Relaxed surfaces of TiCaBr6 (P312)

Miller indices refer to the conventional cell with roughly a = 6.9 Å, c = 6.2 Å. A slab's termination, or an adsorbate's site, needn't be the most stable one. Unless it was free, the lattice is the bulk crystal's, which may come from another functional.

A (0001) slab (18 Br, 3 Ca and 3 Ti atoms), relaxed in r2SCAN+rVV10:
24
Lattice="6.8168 0 0 -3.4084 5.9035 0 0 0 30.3697" pbc="T T F"
Br 4.789 0.031 7.493
Br 1.041 1.741 7.493
Br 4.395 4.132 7.493
Ti 0 0 8.992
Ca 0 3.936 8.976
Br 2.037 0.034 10.475
Br 5.769 1.747 10.475
Br 2.42 4.123 10.475
Br 4.784 0.036 13.694
Br 1.048 1.743 13.694
Br 4.394 4.125 13.694
Ti 0 0 15.185
Ca 0 3.936 15.185
Br 2.033 0.036 16.676
Br 5.769 1.743 16.676
Br 2.423 4.125 16.676
Br 4.78 0.034 19.894
Br 1.048 1.747 19.894
Br 4.397 4.123 19.894
Ti 0 0 21.377
Ca 0 3.936 21.394
Br 2.028 0.031 22.876
Br 5.776 1.741 22.876
Br 2.421 4.132 22.876

A (11-22) slab (30 Br, 5 Ca and 5 Ti atoms), relaxed in r2SCAN+rVV10 with the first 14 atoms held:
40
Lattice="9.2013 0 0 0 11.807 0 0 0 27.81" pbc="T T F"
Br 5.786 0.04 11.88
Br 5.504 4.115 12.136
Br 5.555 7.651 12.089
Br 8.524 1.748 13.432
Br 8.576 10.019 13.385
Br 8.294 5.944 13.641
Ti 5.777 5.903 13.905
Ca 5.777 9.839 13.905
Br 3.261 5.944 14.169
Br 3.03 1.748 14.378
Br 2.979 10.019 14.425
Br 6.051 4.115 15.674
Br 5.999 7.651 15.721
Br 5.768 0.04 15.93
Br 1.481 7.591 7.644
Br 1.483 4.002 7.7
Br 4.322 5.802 8.997
Ti 1.979 5.816 9.13
Br 8.204 5.857 9.57
Br 7.949 1.791 9.718
Br 7.956 10.124 9.733
Br 2.023 7.655 11.118
Br 1.497 0.02 11.224
Br 1.918 4.145 11.198
Ca 8.515 7.945 11.385
Ti 8.354 0.126 11.472
Ca 8.375 3.881 11.565
Ca 3.179 3.881 16.245
Ti 3.201 0.126 16.338
Ca 3.04 7.945 16.425
Br 0.856 0.02 16.586
Br 0.435 4.145 16.612
Br 0.33 7.655 16.692
Br 3.605 1.791 18.092
Br 3.599 10.124 18.077
Br 3.35 5.857 18.24
Ti 0.374 5.816 18.68
Br 7.233 5.802 18.813
Br 0.869 4.002 20.11
Br 0.872 7.591 20.166

A (0001) slab (24 Br, 4 Ca and 4 Ti atoms), relaxed in r2SCAN+rVV10 with the first 10 atoms held:
32
Lattice="6.8168 0 0 -3.4084 5.9035 0 0 0 36.5499" pbc="T T F"
Ti 0 0 15.185
Ca 0 3.936 15.185
Br 2.042 0.04 16.679
Br 5.761 1.748 16.679
Br 2.422 4.115 16.679
Br 4.775 0.04 19.87
Br 1.056 1.748 19.87
Br 4.394 4.115 19.87
Ti 0 0 21.365
Ca 0 3.936 21.365
Br 4.789 0.031 7.493
Br 1.041 1.741 7.493
Br 4.395 4.132 7.493
Ti 0 0 8.992
Ca 0 3.936 8.976
Br 2.037 0.034 10.475
Br 5.769 1.747 10.475
Br 2.42 4.123 10.475
Br 4.784 0.036 13.694
Br 1.048 1.743 13.694
Br 4.394 4.125 13.694
Br 2.033 0.036 22.856
Br 5.769 1.743 22.856
Br 2.423 4.125 22.856
Br 4.78 0.034 26.074
Br 1.048 1.747 26.074
Br 4.397 4.123 26.074
Ti 0 0 27.557
Ca 0 3.936 27.574
Br 2.028 0.031 29.056
Br 5.776 1.741 29.056
Br 2.421 4.132 29.056
